Relaxed crystal structures

MgScO(BO3) (Pmc21), relaxed in r2SCAN:
{"group": "Pmc2_1", "cell": {"a": 3.217, "b": 9.445, "c": 9.432}, "sites": [["Mg", "2a", 0, 0.0596, 0], ["Mg", "2a", 0, 0.3163, 0.4782], ["Sc", "2b", 0.5, 0.1667, 0.7064], ["Sc", "2b", 0.5, 0.4451, 0.1983], ["B", "2a", 0, 0.3707, 0.9267], ["B", "2b", 0.5, 0.1249, 0.2724], ["O", "2a", 0, 0.1333, 0.5866], ["O", "2a", 0, 0.2412, 0.8639], ["O", "2a", 0, 0.381, 0.0728], ["O", "2a", 0, 0.497, 0.8495], ["O", "2b", 0.5, 0.0035, 0.3566], ["O", "2b", 0.5, 0.1082, 0.129], ["O", "2b", 0.5, 0.2583, 0.3348], ["O", "2b", 0.5, 0.3678, 0.611]]}
